Relaxed surfaces of La7BiO12 (R-3)

Miller indices refer to the conventional cell with roughly a = 10.3 Å, c = 12.0 Å. A slab's termination, or an adsorbate's site, needn't be the most stable one. Unless it was free, the lattice is the bulk crystal's, which may come from another functional.

A (21-34) slab (5 Bi, 35 La and 60 O atoms), relaxed in r2SCAN+rVV10:
100
Lattice="7.1308 0 0 0.1624 22.6259 0 0 0 25.9068" pbc="T T F"
La 5.165 10.097 7.841
O 4.729 17.925 8.038
O 6.974 11.65 8.068
O 6.278 20.482 8.187
O 1.439 6.039 8.322
La 0.633 13.759 8.276
Bi 3.407 6.679 8.487
O 3.237 9.066 8.494
La 6.986 18.332 8.504
La 3.976 20.192 8.517
O 6.953 2.276 8.638
O 2.857 14.16 8.592
O 4.266 22.532 8.777
O 3.842 4.536 8.905
O 0.637 16.071 8.868
La 3.131 16.55 8.894
La 6.568 0.021 8.979
La 1.6 3.679 9.11
O 2.128 18.757 9.096
O 6.237 8.803 9.182
O 4.737 11.169 9.871
La 5.229 3.23 10.106
La 0.321 7.14 10.173
O 6.53 13.645 10.21
O 0.086 4.59 10.548
O 2.936 7.03 10.538
La 7.075 11.095 10.471
La 4.001 13.28 10.464
O 1.355 21.921 10.505
O 2.865 2.333 10.743
O 4.273 15.8 10.728
Bi 3.408 0.17 10.836
La 3.185 9.59 10.789
O 4.066 20.197 10.843
O 6.902 18.268 10.854
O 5.68 0.951 10.98
O 2.131 11.916 11.109
La 6.711 15.837 11.132
O 0.922 9.096 11.399
La 1.742 19.625 11.415
O 4.701 4.178 12.347
O 6.292 6.832 12.33
La 5.346 19.139 12.547
La 0.169 0.331 12.582
La 3.883 6.448 12.656
O 4.3 8.87 12.687
O 1.245 15.176 12.672
O 6.764 11.428 12.88
O 3.951 13.619 12.926
La 6.968 4.649 12.953
Bi 3.484 15.962 12.953
O 3.017 18.306 12.981
O 0.204 20.497 13.026
O 2.506 0.429 13.22
O 5.723 16.749 13.235
La 2.923 2.851 13.251
La 6.637 8.968 13.325
La 1.623 12.786 13.36
O 0.514 2.467 13.577
O 2.105 5.121 13.56
O 5.884 0.203 14.508
La 5.227 12.3 14.492
La 0.257 16.088 14.774
O 4.838 20.009 14.798
O 1.126 8.348 14.927
Bi 3.398 9.129 15.071
O 2.902 11.728 15.064
O 7.197 13.656 15.053
La 3.783 22.335 15.118
O 3.94 6.966 15.164
O 2.695 16.124 15.179
O 3.87 2.269 15.368
O 6.72 4.709 15.359
O 5.614 10.003 15.402
La 2.968 18.645 15.443
La 7.025 20.83 15.435
La 6.485 2.158 15.734
O 0.438 18.279 15.696
La 1.577 6.069 15.801
O 2.232 20.756 16.036
O 0.568 0.495 16.724
La 5.206 5.62 16.797
O 4.84 13.167 16.811
La 0.238 9.278 16.928
O 2.963 4.763 17.002
La 3.837 15.374 17.012
O 6.332 15.854 17.038
O 2.703 9.393 17.13
O 6.984 7.023 17.269
O 4.112 17.764 17.315
O 3.569 0.233 17.413
Bi 3.399 2.62 17.419
La 2.992 11.732 17.39
La 7.113 13.593 17.403
O 5.367 3.26 17.584
La 6.336 18.166 17.631
O 0.69 11.443 17.72
O 7.125 20.274 17.838
O 2.239 14 17.869
La 1.803 21.828 18.066

A (0001) slab (6 Bi, 42 La and 72 O atoms), relaxed in r2SCAN+rVV10:
120
Lattice="10.1417 0 0 0 17.566 0 0 0 27.8494" pbc="T T F"
La 0.002 0.001 7.592
O 1.093 1.352 8.845
O 8.421 0.239 8.863
O 0.647 15.957 8.864
O 9.07 4.242 9.206
O 1.856 5.632 9.187
O 9.352 7.477 9.171
O 4.01 13.18 9.171
O 6.924 14.543 9.191
O 4.271 16.382 9.216
La 5.962 0.446 9.381
La 2.496 3.427 9.376
La 6.755 4.993 9.43
O 5.794 7.022 9.368
O 3.163 9.035 9.392
La 0.906 9.207 9.444
O 6.212 10.297 9.377
La 7.511 12.112 9.415
La 1.712 13.703 9.37
O 3.947 1.519 10.204
O 6.831 2.55 10.234
O 4.43 4.521 10.204
O 9.016 10.374 10.219
O 1.735 11.504 10.181
O 9.536 13.439 10.195
Bi 10.128 5.869 10.3
La 3.637 6.916 10.303
La 7.4 8.473 10.307
La 4.151 10.94 10.301
Bi 5.096 14.605 10.298
La 9.173 2.246 10.369
La 8.688 15.6 10.372
La 2.426 17.29 10.37
O 1.11 3.294 11.081
O 6.116 12.529 11.132
O 2.381 14.96 11.063
O 6.683 16.814 11.078
O 7.722 6.007 11.161
O 1.333 7.819 11.156
La 5.075 2.919 11.893
La 10.137 11.731 11.869
O 9.214 1.848 12.726
O 3.884 7.086 12.725
O 7.128 8.594 12.724
O 4.212 10.66 12.708
O 8.998 15.849 12.711
O 2.061 17.439 12.71
La 0.986 3.466 13.399
La 7.593 6.219 13.438
La 1.578 7.879 13.435
La 6.034 12.249 13.425
La 2.508 14.976 13.397
La 6.653 16.686 13.407
O 3.337 3.148 13.52
O 6.158 4.282 13.524
O 0.656 10.093 13.466
O 8.408 11.993 13.512
O 1.072 13.112 13.518
O 5.719 1.293 13.553
Bi 0 0 13.925
Bi 5.071 8.783 13.925
O 9.07 4.454 14.331
O 1.733 5.573 14.337
O 3.983 13.284 14.325
O 6.805 14.418 14.329
O 4.423 16.273 14.297
La 3.489 0.88 14.443
La 4.108 5.317 14.424
O 9.486 7.473 14.383
La 8.563 9.687 14.414
La 2.549 11.347 14.411
La 7.634 2.59 14.452
La 9.156 14.1 14.451
O 8.081 0.127 15.139
O 1.144 1.717 15.138
O 5.93 6.906 15.141
O 3.013 8.972 15.126
O 6.258 10.48 15.125
O 0.928 15.718 15.123
La 0.005 5.835 15.98
La 5.067 14.647 15.956
O 4.026 5.037 16.718
O 8.809 9.747 16.693
O 2.42 11.559 16.688
O 3.459 0.752 16.772
O 7.761 2.606 16.786
O 9.032 14.272 16.769
La 7.716 0.276 17.479
La 1.453 1.966 17.477
La 5.991 6.626 17.548
La 2.742 9.093 17.543
La 6.504 10.65 17.546
Bi 0.014 11.697 17.549
La 0.969 15.32 17.48
Bi 5.046 2.961 17.552
O 1.125 7.192 17.631
O 5.712 13.045 17.645
O 3.311 15.016 17.615
O 6.195 16.047 17.645
O 0.606 4.127 17.654
O 8.407 6.062 17.668
La 2.631 5.454 18.435
La 9.235 8.359 18.405
La 3.387 12.573 18.42
La 8.429 3.863 18.48
O 3.93 7.269 18.473
O 6.979 8.531 18.458
O 4.348 10.544 18.481
La 7.646 14.139 18.474
La 4.179 17.12 18.468
O 5.87 1.184 18.634
O 1.072 13.324 18.643
O 3.218 3.023 18.658
O 6.132 4.386 18.678
O 0.79 10.089 18.679
O 8.286 11.934 18.663
O 9.494 1.609 18.985
O 9.049 16.214 19.005
O 1.721 17.327 18.987
La 10.139 -0.001 20.257

A (12-32) slab (4 Bi, 28 La and 48 O atoms), relaxed in r2SCAN+rVV10:
80
Lattice="10.0269 0 0 -0.1155 12.3972 0 0 0 26.8429" pbc="T T F"
La 1.028 6.989 8.145
O 0.446 4.916 8.316
La 8.274 0.512 8.443
O 9.386 10.928 8.576
O 6.381 1.682 8.728
O 2.65 1 8.783
La 4.59 12.392 9.028
La 1.782 3.072 9.137
Bi 4.951 6.227 9.244
La 7.733 9.229 9.24
O 5.673 8.244 9.4
O 3.194 10.602 9.477
O 6.76 11.351 9.508
O 6.704 5.045 9.63
O 2.563 7.057 9.588
O 9.406 7.438 9.568
O 9.845 1.489 9.71
O 3.738 4.049 9.88
La 1.207 11.73 9.927
La 8.848 5.088 10.325
La 5.791 3.039 10.675
La 3.412 8.854 10.966
O 0.891 3.973 11.139
O 5.127 0.641 11.22
O 4.77 6.514 11.354
O 7.838 9.283 11.529
O 1.286 10.043 11.58
O 7.924 3.401 11.856
La 2.835 5.14 11.93
Bi 9.819 2.015 12.043
La -0.05 8.172 11.967
La 6.669 11.37 11.954
O 1.72 0.581 12.125
O 8.434 6.318 12.377
O 2.051 7.294 12.544
O 5.033 9.636 12.523
O 4.462 3.291 12.67
O 8.768 0.029 12.765
La 6.415 7.623 12.755
La 3.794 1.016 13.167
La 0.757 11.238 13.676
La 8.163 4.631 14.088
O 5.81 12.225 14.078
O 0.089 8.963 14.173
O 9.545 2.617 14.32
O 2.5 4.96 14.299
O 6.144 5.935 14.466
O 2.831 11.673 14.718
Bi 4.76 10.239 14.8
La 7.909 0.884 14.889
La 4.602 4.082 14.876
La 1.717 7.114 14.913
O 6.654 8.853 14.987
O 3.265 2.211 15.262
O 6.74 2.971 15.314
O 9.808 5.74 15.489
O 9.452 11.613 15.622
O 3.66 8.281 15.704
La 1.14 3.399 15.877
La 8.787 9.215 16.168
La 5.731 7.166 16.518
La 3.344 0.524 16.916
O 0.813 8.204 16.963
O 4.733 10.765 17.133
O 7.874 7.209 17.213
O 7.819 0.903 17.335
O 5.172 4.816 17.275
O 1.988 5.197 17.255
O 1.357 1.651 17.366
O 8.906 4.01 17.443
La 6.846 3.025 17.603
Bi 9.628 6.027 17.599
La 2.769 9.181 17.706
La 9.873 12.259 17.815
O 8.197 10.571 18.115
O 1.901 11.254 18.06
O 5.192 1.326 18.267
La 6.304 11.742 18.4
O 4.106 7.338 18.527
La 3.524 5.265 18.698

A (14-50) slab (6 Bi, 42 La and 72 O atoms), relaxed in r2SCAN+rVV10 with the first 46 atoms held:
120
Lattice="12.2094 0 0 4.0698 15.4917 0 0 0 28.3793" pbc="T T F"
La 2.602 4.452 11.658
O 9.75 6.939 11.653
O 6.529 8.709 11.744
O 13.82 12.315 12.802
La 1.467 1.08 12.888
O 10.599 14.085 12.893
La 6.672 3.604 13.037
O 13.083 5.656 13.047
O 7.266 12.074 13.032
La 10.742 5.222 13.082
O 6.529 5.976 13.141
O 11.336 1.328 13.246
Bi 2.035 7.746 13.231
La 8.14 7.746 13.231
O 4.943 14.164 13.217
O 9.75 9.516 13.322
O 9.013 3.418 13.43
O 3.197 9.835 13.416
La 5.537 10.269 13.38
La 9.607 11.888 13.426
O 5.68 1.407 13.57
La 14.812 14.411 13.575
O 2.459 3.177 13.66
O 9.75 6.782 14.719
O 6.529 8.552 14.809
La 13.677 11.039 14.805
O 3.197 6.541 14.949
O 9.013 0.124 14.964
La 6.672 13.563 14.954
La 10.742 15.181 14.999
O 2.459 0.443 15.057
La 4.07 2.213 15.148
Bi 10.175 2.213 15.148
O 13.083 8.631 15.133
O 5.68 3.983 15.239
O 11.336 11.287 15.163
O 11.336 4.303 15.332
La 1.467 4.736 15.297
La 5.537 6.355 15.342
O 9.013 13.377 15.347
La 10.742 8.879 15.491
O 5.68 11.366 15.486
O 14.669 13.136 15.577
O 5.68 1.25 16.636
O 2.459 3.02 16.726
La 9.607 5.507 16.721
O 1.292 1.838 7.945
La 12.325 3.198 9.178
La 2.575 0.736 9.283
O 5.132 8.29 9.263
La 9.456 12.074 9.271
O 10.632 1.526 9.445
O 11.473 7.425 9.387
La 15.007 14.745 9.373
O 4.695 1.663 9.623
Bi 6.084 3.288 9.575
La 13.711 7.298 9.609
O 8.959 9.813 9.617
O 7.33 12.359 9.558
O 1.451 5.112 9.697
La 9.564 5.921 9.695
La 6.511 9.949 9.789
O 14.021 12.616 9.809
O 7.369 5.447 9.912
O 10.382 14.086 9.912
O 4.899 14.661 9.93
O 1.549 2.353 10.807
O 10.549 4.191 10.851
La 5.532 6.713 10.85
O 7.234 2.232 11.013
La 10.756 9.111 11.024
O 5.001 4.179 11.155
O 13.251 9.009 11.183
La 14.805 10.896 11.188
O 4.889 11.169 11.175
O 10.701 11.484 11.201
La 12.196 13.337 11.214
Bi 6.104 13.283 11.322
La 5.493 0.261 11.433
O 3.142 6.78 11.416
O 13.839 15.088 11.407
La 9.654 1.971 11.459
O 7.263 15.329 11.601
O 9.016 10.122 16.778
La 2.555 7.988 16.92
La 6.717 9.698 16.946
O 9.067 3.179 16.963
O 14.65 10.363 16.972
Bi 10.175 12.168 17.058
O 11.168 0.95 17.196
O 7.209 5.78 17.225
La 4.083 12.114 17.165
O 5.579 13.966 17.178
O 11.391 14.282 17.204
La 13.683 14.555 17.191
La 1.454 0.848 17.355
O 4.975 7.727 17.367
La 6.678 3.246 17.529
O 1.66 5.768 17.529
O 10.661 7.606 17.572
O 11.381 10.79 18.449
O 4.841 4.512 18.468
O 5.897 11.365 18.467
La 5.698 0.01 18.591
O 14.468 12.835 18.571
La 2.646 4.038 18.684
O 10.758 4.847 18.682
O 3.251 0.146 18.763
La 10.707 2.661 18.77
Bi 6.125 6.671 18.805
O 7.514 8.296 18.756
O 8.949 13.092 18.821
O 13.787 8.433 18.935
O 0.736 2.534 18.992
La 13.482 10.705 19.006
O 7.077 1.669 19.116
La 9.634 9.223 19.096
La 6.824 13.377 19.108
La 12.094 6.761 19.201
O 10.918 8.121 20.435

A (10-11) slab (4 Bi, 28 La and 48 O atoms), relaxed in r2SCAN+rVV10:
80
Lattice="7.1308 0 0 0.1624 14.2607 0 0 0 29.8997" pbc="T T F"
Bi 4 10.794 8.102
La 5.073 6.662 8.386
La 5.337 14.056 8.417
O 5.864 11.663 8.541
O 3.246 12.655 8.504
O 6.39 5.009 8.834
O 6.919 0.924 8.945
O 3.097 5.928 8.923
O 6.72 8.371 8.915
La 0.495 3.316 9.635
La 0.415 10.306 9.609
O 3.162 10.15 9.899
O 2.73 2.939 10.362
O 4.983 14.074 10.586
O 4.98 6.924 10.826
La 3.208 5.3 11.072
La 0.158 7.097 11.058
O 0.885 12.076 11.148
La 3.263 12.482 11.112
La 0.078 0.174 11.287
O 0.84 4.882 11.36
O 6.416 2.382 11.553
O 6.633 9.464 11.567
La 3.99 1.84 11.851
La 4.18 8.85 11.865
O 2.302 7.46 12.091
O 2.272 0.171 12.178
O 4.411 11.211 12.602
O 4.285 4.062 12.876
La 6.823 11.261 13.135
La 6.745 4.129 13.205
O 6.941 13.737 13.527
O 6.872 6.569 13.554
O 3.949 1.436 14.33
O 4.064 8.572 14.301
O 1.337 10.118 14.404
O 1.22 2.943 14.519
La 1.702 7.63 14.458
La 1.663 0.509 14.554
Bi 3.527 10.802 14.938
Bi 3.523 3.705 14.961
La 5.386 13.998 15.346
La 5.348 6.877 15.441
O 5.829 11.564 15.381
O 5.713 4.389 15.495
O 2.986 5.935 15.599
O 3.101 13.071 15.57
O 0.178 7.938 16.346
O 0.108 0.77 16.373
La 0.305 10.378 16.695
La 0.227 3.246 16.765
O 2.765 10.445 17.024
O 2.638 3.296 17.298
O 4.616 0.076 17.721
O 4.747 7.047 17.809
La 2.87 5.657 18.035
La 3.059 12.668 18.049
O 0.416 5.043 18.333
O 0.634 12.126 18.346
O 6.21 9.625 18.539
La 6.81 0.072 18.613
La 3.787 2.025 18.787
O 6.165 2.431 18.752
La 6.892 7.41 18.842
La 3.842 9.207 18.827
O 2.069 7.583 19.074
O 2.067 0.433 19.314
O 4.319 11.568 19.537
O 3.888 4.357 20
La 6.634 4.201 20.29
La 6.554 11.191 20.264
O 0.329 6.136 20.984
O 3.953 8.579 20.977
O 7.261 13.583 20.954
O 0.66 9.498 21.065
O 3.804 1.852 21.396
O 1.185 2.844 21.359
La 1.712 0.451 21.483
La 1.976 7.846 21.514
Bi 3.05 3.713 21.798

A (0001) slab (10 Bi, 70 La and 120 O atoms), relaxed in r2SCAN+rVV10 with the first 78 atoms held:
200
Lattice="10.1417 0 0 0 17.566 0 0 0 35.989" pbc="T T F"
O 9.051 4.458 14.349
O 1.755 5.61 14.349
O 9.477 7.498 14.349
O 3.981 13.241 14.349
O 6.826 14.393 14.349
O 4.406 16.281 14.349
La 3.531 0.923 14.492
La 7.577 2.597 14.492
La 4.104 5.263 14.492
La 8.602 9.706 14.492
La 2.506 11.38 14.492
La 9.175 14.046 14.492
O 8.055 0.214 15.086
O 1.229 1.7 15.086
O 5.929 6.869 15.086
O 2.984 8.997 15.086
O 6.299 10.483 15.086
O 0.858 15.652 15.086
La 0 5.855 15.96
La 5.071 14.638 15.96
O 3.842 1.227 16.833
O 7.158 2.714 16.833
O 4.213 4.842 16.833
O 8.913 10.01 16.833
O 2.087 11.497 16.833
O 9.284 13.625 16.833
La 7.636 0.331 17.427
La 1.539 2.005 17.427
La 6.038 6.447 17.427
La 2.565 9.114 17.427
La 6.61 10.788 17.427
La 0.967 15.23 17.427
O 0.665 4.212 17.57
O 8.387 6.101 17.57
O 1.09 7.253 17.57
O 5.736 12.995 17.57
O 3.316 14.884 17.57
O 6.161 16.036 17.57
Bi 5.071 2.928 17.995
Bi 0 11.711 17.995
O 9.477 1.643 18.419
O 3.981 7.386 18.419
O 6.826 8.537 18.419
O 4.406 10.426 18.419
O 9.051 16.169 18.419
O 1.755 17.32 18.419
La 8.602 3.85 18.562
La 2.506 5.525 18.562
La 9.175 8.191 18.562
La 3.531 12.633 18.562
La 7.577 14.308 18.562
La 4.104 16.974 18.562
O 5.929 1.014 19.156
O 2.984 3.142 19.156
O 6.299 4.628 19.156
O 0.858 9.797 19.156
O 8.055 11.925 19.156
O 1.229 13.411 19.156
La 0 0 20.029
La 5.071 8.783 20.029
O 8.913 4.155 20.903
O 2.087 5.641 20.903
O 9.284 7.769 20.903
O 3.842 12.938 20.903
O 7.158 14.424 20.903
O 4.213 16.552 20.903
La 6.038 0.592 21.497
La 2.565 3.258 21.497
La 6.61 4.933 21.497
La 0.967 9.375 21.497
La 7.636 12.041 21.497
La 1.539 13.716 21.497
O 8.387 0.246 21.64
O 1.09 1.397 21.64
O 5.736 7.14 21.64
O 3.316 9.029 21.64
O 6.161 10.18 21.64
O 0.665 15.923 21.64
La 10.138 17.561 7.612
O 8.419 0.235 8.886
O 1.082 1.354 8.862
O 0.647 15.956 8.887
O 9.081 4.246 9.202
O 1.855 5.64 9.177
O 9.353 7.477 9.154
O 4.006 13.178 9.179
O 6.922 14.54 9.201
O 4.269 16.378 9.229
La 5.961 0.441 9.393
La 2.486 3.428 9.365
La 6.76 4.998 9.404
O 5.801 7.028 9.357
O 3.174 9.031 9.372
La 0.915 9.206 9.403
O 6.211 10.296 9.381
La 7.511 12.114 9.415
La 1.711 13.705 9.382
O 3.939 1.525 10.193
O 6.832 2.559 10.222
O 4.432 4.527 10.161
O 9.025 10.367 10.193
O 1.734 11.492 10.163
O 9.535 13.432 10.213
Bi 10.13 5.874 10.29
La 3.646 6.915 10.29
La 7.407 8.479 10.303
La 4.146 10.937 10.305
Bi 5.093 14.604 10.306
La 9.172 2.251 10.382
La 8.687 15.595 10.395
La 2.425 17.292 10.389
O 1.114 3.31 11.085
O 7.721 6.009 11.142
O 1.339 7.843 11.134
O 6.111 12.519 11.13
O 2.388 14.955 11.078
O 6.673 16.804 11.09
La 5.067 2.938 11.87
La 0.002 11.702 11.862
O 9.238 1.858 12.734
O 3.905 7.082 12.724
O 7.12 8.616 12.73
O 4.189 10.644 12.722
O 8.984 15.863 12.724
O 2.063 17.421 12.724
La 0.98 3.468 13.401
La 7.591 6.219 13.413
La 1.585 7.887 13.406
La 6.036 12.241 13.416
La 2.507 14.982 13.407
La 6.654 16.68 13.416
O 5.719 1.3 13.506
O 3.339 3.164 13.512
O 6.139 4.289 13.506
O 0.658 10.104 13.503
O 8.417 11.96 13.499
O 1.077 13.098 13.508
Bi 0.001 0.008 13.907
Bi 5.069 8.776 13.866
Bi -0.001 5.848 22.082
Bi 5.073 14.645 22.123
O 4.003 1.567 22.483
O 6.803 2.692 22.477
O 4.423 4.555 22.483
O 9.065 10.323 22.481
O 1.724 11.461 22.49
O 9.483 13.317 22.486
La 9.162 2.388 22.588
La 3.488 6.741 22.573
La 7.635 8.439 22.582
La 4.106 11.18 22.573
La 8.557 15.534 22.583
La 2.551 17.203 22.576
O 0.904 3.998 23.255
O 8.079 6 23.265
O 1.158 7.559 23.265
O 5.952 12.777 23.267
O 3.022 14.805 23.259
O 6.237 16.339 23.265
La 5.075 2.918 24.119
La 10.14 11.72 24.127
O 2.421 17.412 24.847
O 9.027 2.545 24.904
O 3.469 6.617 24.899
O 7.754 8.466 24.911
O 4.031 10.903 24.859
O 8.802 15.578 24.855
La 0.97 3.604 25.607
La 7.717 6.129 25.6
La 1.455 7.826 25.594
Bi 5.049 8.817 25.683
La 5.996 12.485 25.684
La 2.734 14.942 25.686
La 6.496 16.506 25.699
Bi 0.012 17.547 25.699
O 5.709 1.329 25.828
O 3.309 3.296 25.767
O 6.203 4.331 25.797
O 0.607 9.989 25.776
O 8.407 11.93 25.826
O 1.117 13.055 25.796
La 3.381 0.858 26.585
La 7.655 2.427 26.624
La 4.181 5.414 26.597
La 8.431 9.717 26.607
La 2.631 11.308 26.574
O 3.93 13.125 26.608
La 9.227 14.215 26.586
O 6.968 14.39 26.617
O 4.341 16.393 26.632
O 8.287 0.215 26.813
O 1.061 1.609 26.787
O 5.873 7.044 26.76
O 3.22 8.881 26.788
O 6.136 10.243 26.81
O 0.789 15.945 26.835
O 9.06 4.502 27.127
O 1.723 5.621 27.104
O 9.494 7.465 27.102
La 0.003 5.86 28.377

A (21-34) slab (8 Bi, 56 La and 96 O atoms), relaxed in r2SCAN+rVV10 with the first 56 atoms held:
160
Lattice="7.1308 0 0 0.1624 22.6259 0 0 0 32.6475" pbc="T T F"
O 3.972 13.615 12.993
O 6.821 11.455 13.09
La 2.969 2.83 13.161
O 5.719 16.793 13.209
La 6.617 9.012 13.389
O 0.555 2.428 13.487
O 2.106 5.075 13.593
La 1.676 12.8 13.564
La 5.212 12.358 14.59
O 4.781 20.083 14.561
O 6.17 0.104 14.667
La 0.27 16.145 14.765
O 1.168 8.365 14.944
La 3.918 22.328 14.993
O 7.197 13.703 15.064
O 4.055 2.18 15.178
O 3.89 6.848 15.24
Bi 3.403 9.195 15.2
O 2.916 11.543 15.16
O 2.751 16.211 15.223
La 7.05 20.508 15.2
O 6.74 4.688 15.337
La 3.05 18.688 15.408
O 5.638 10.026 15.456
La 6.536 2.245 15.636
O 0.636 18.287 15.734
La 1.594 6.033 15.81
O 2.187 20.934 15.84
La 5.13 5.591 16.837
O 4.7 13.316 16.808
O 6.251 15.963 16.914
La 0.189 9.378 17.012
O 1.087 1.598 17.191
La 3.837 15.561 17.239
O 7.115 6.936 17.311
Bi 3.322 2.428 17.447
O 2.834 4.776 17.407
La 6.968 13.741 17.447
O 4.136 18.038 17.425
O 3.809 0.081 17.487
O 2.67 9.444 17.47
O 6.821 20.546 17.584
O 5.557 3.259 17.703
La 2.969 11.921 17.655
La 6.617 18.104 17.883
O 0.555 11.52 17.981
O 2.106 14.167 18.087
La 1.676 21.892 18.057
O 4.619 6.549 19.055
La 5.212 21.45 19.084
O 6.17 9.196 19.161
La 0.108 2.611 19.259
O 1.168 17.456 19.438
La 3.755 8.794 19.486
O 7.034 0.169 19.557
O 2.916 20.635 19.654
O 4.7 17.865 7.942
La 5.078 10.066 8.008
O 6.271 20.433 8.131
O 6.935 11.61 8.219
La 0.587 13.736 8.243
O 1.452 6.048 8.393
La 6.963 18.263 8.376
La 3.966 20.163 8.373
O 6.976 2.274 8.637
Bi 3.417 6.758 8.599
O 2.798 14.088 8.633
O 3.086 9.184 8.653
O 4.288 22.501 8.669
O 0.621 16.022 8.82
La 6.558 0.005 8.93
La 3.12 16.511 8.875
O 3.881 4.61 8.95
O 5.927 8.399 9.043
O 2.103 18.714 8.967
La 1.626 3.713 9.085
La 5.26 3.236 10.086
O 4.741 11.108 10.103
La 0.262 7.127 10.175
O 6.49 13.671 10.217
O 1.342 21.908 10.435
La 3.943 13.283 10.547
O 0.111 4.588 10.555
La 7.065 11.283 10.64
Bi 3.413 0.151 10.734
O 2.914 2.321 10.664
O 2.911 7.078 10.653
O 4.255 15.797 10.726
O 6.859 18.218 10.717
O 4.002 20.157 10.68
La 3.086 9.605 10.946
O 5.678 0.9 10.965
La 6.713 15.83 11.135
O 2.129 11.945 11.276
La 1.693 19.588 11.265
O 0.759 9.172 11.353
O 4.722 4.194 12.316
La 5.262 19.105 12.337
O 6.255 6.865 12.392
La 0.217 0.29 12.546
O 1.268 15.196 12.69
La 3.877 6.447 12.753
O 7.245 20.435 12.8
La 6.985 4.663 12.942
O 2.955 18.289 12.905
O 4.164 8.919 12.958
Bi 3.471 15.983 13.009
O 2.589 0.384 13.11
O 4.135 11.239 19.537
Bi 3.416 18.266 19.638
O 2.561 2.704 19.69
La 6.87 6.96 19.705
O 3.932 15.96 19.742
O 6.773 13.814 19.848
La 2.848 5.176 19.894
O 5.619 19.054 19.957
La 6.507 11.334 20.102
O 0.47 4.759 20.256
O 2.003 7.43 20.332
La 1.625 15.145 20.311
O 5.966 2.452 21.294
La 5.194 14.661 21.383
O 4.758 22.305 21.371
La 0.174 18.419 21.513
La 3.638 2.019 21.702
O 1.047 10.723 21.682
Bi 3.312 11.473 21.913
O 7.159 16.031 21.93
O 2.632 18.453 21.921
La 6.791 0.34 22.007
O 3.814 4.546 21.995
O 3.811 9.303 21.984
O 2.885 14.092 21.967
O 6.613 7.036 22.093
La 2.944 20.967 22.101
O 5.545 12.341 22.213
O 0.397 20.579 22.43
O 1.983 0.516 22.544
La 6.463 4.496 22.472
La 1.465 8.387 22.562
O 0.798 3.225 23.605
La 5.099 7.911 23.563
O 2.844 7.014 23.697
La 0.167 11.618 23.717
O 4.785 15.536 23.68
La 3.767 17.738 23.772
O 6.266 18.228 23.827
O 3.639 2.44 23.994
Bi 3.308 4.866 24.049
O 6.879 9.35 24.011
O 2.599 11.749 23.978
O 4.089 20.162 24.015
O 5.273 5.575 24.254
La 2.921 14.087 24.275
La 7.055 15.987 24.272
O 6.921 0.014 24.429
La 6.3 20.514 24.404
O 0.616 13.816 24.516
La 1.647 1.558 24.64
O 2.187 16.385 24.705

A (12-32) slab (6 Bi, 42 La and 72 O atoms), relaxed in r2SCAN+rVV10 with the first 40 atoms held:
120
Lattice="10.0269 0 0 -0.1155 12.3972 0 0 0 32.6756" pbc="T T F"
La 0.711 11.27 13.653
La 8.259 4.627 14.016
O 5.793 12.249 14.092
O 0.117 8.965 14.206
O 9.679 2.584 14.283
O 2.659 5.056 14.411
O 6.233 5.915 14.476
O 2.789 11.66 14.747
La 7.876 0.926 14.892
La 4.782 4.053 14.88
La 1.689 7.179 14.867
Bi 4.725 10.251 14.88
O 6.661 8.843 15.012
O 3.332 2.191 15.283
O 6.906 3.049 15.348
O 9.913 5.521 15.476
O 9.332 11.538 15.553
La 1.306 3.478 15.743
O 3.657 8.254 15.667
La 8.739 9.232 16.107
La 5.724 7.122 16.569
La 3.246 0.479 16.932
O 0.779 8.1 17.009
O 5.13 4.817 17.122
O 4.55 10.833 17.199
O 7.673 0.908 17.327
O 1.22 1.767 17.393
O 7.802 7.512 17.664
La 6.702 3.031 17.784
Bi 9.738 6.103 17.796
La 2.747 9.175 17.808
La 9.68 12.302 17.796
O 1.647 4.694 17.928
O 8.23 10.439 18.199
O 1.777 11.298 18.265
O 4.899 1.373 18.393
O 4.319 7.389 18.47
O 8.67 4.106 18.583
La 6.204 11.727 18.66
La 3.725 5.084 19.023
La 1.035 7.015 8.139
O 0.459 4.937 8.322
La 8.281 0.513 8.439
O 9.389 10.928 8.576
O 6.387 1.69 8.724
O 2.68 1.026 8.798
La 4.604 12.394 9.025
La 1.792 3.094 9.15
Bi 4.943 6.24 9.258
La 7.716 9.241 9.255
O 5.657 8.269 9.432
O 3.198 10.612 9.479
O 6.766 11.36 9.525
O 6.707 5.061 9.633
O 2.577 7.101 9.566
O 9.409 7.459 9.562
O 9.878 1.504 9.651
O 3.748 4.097 9.889
La 1.217 11.745 9.909
La 8.855 5.101 10.306
La 5.796 3.042 10.664
La 3.418 8.871 10.977
O 5.123 0.636 11.221
O 0.912 3.995 11.165
O 4.762 6.524 11.374
O 7.825 9.292 11.553
O 1.278 10.069 11.584
O 7.925 3.413 11.839
La -0.062 8.197 11.935
Bi 9.824 2 12.028
La 2.869 5.131 11.969
La 6.645 11.368 11.982
O 1.709 0.599 12.122
O 8.451 6.353 12.345
O 2.014 7.277 12.518
O 4.452 3.258 12.643
O 5.004 9.64 12.577
O 8.751 0.052 12.737
La 6.404 7.626 12.797
La 3.8 1.005 13.169
La 0.752 2.952 19.506
O 5.828 3.905 19.939
La 8.059 8.728 19.879
O 0.099 0.699 20.033
O 9.459 6.714 20.099
O 2.422 9.077 20.158
O 6.012 10.001 20.33
Bi 4.754 1.957 20.648
O 2.843 3.358 20.553
La 7.818 4.986 20.694
La 4.498 8.157 20.74
La 1.567 11.224 20.707
O 6.653 0.544 20.836
O 3.158 6.285 21.092
O 6.638 7.062 21.123
O 9.701 9.831 21.302
O 9.455 3.322 21.455
O 3.524 12.359 21.511
La 1.018 7.483 21.698
La 8.783 0.915 22.011
La 5.607 11.253 22.369
La 3.219 4.609 22.767
O 0.688 12.257 22.786
O 4.7 2.453 23.024
O 7.756 11.293 23.043
O 5.054 8.895 23.114
O 1.858 9.253 23.11
O 7.697 4.995 23.151
O 1.238 5.742 23.196
O 8.806 8.086 23.243
La 6.747 7.113 23.421
Bi 9.519 10.114 23.418
La 2.759 0.863 23.526
La 9.858 3.96 23.65
O 1.872 2.932 23.877
O 8.191 2.267 23.951
O 5.074 5.427 24.099
La 6.297 3.444 24.236
O 3.976 11.417 24.354
La 3.401 9.339 24.537
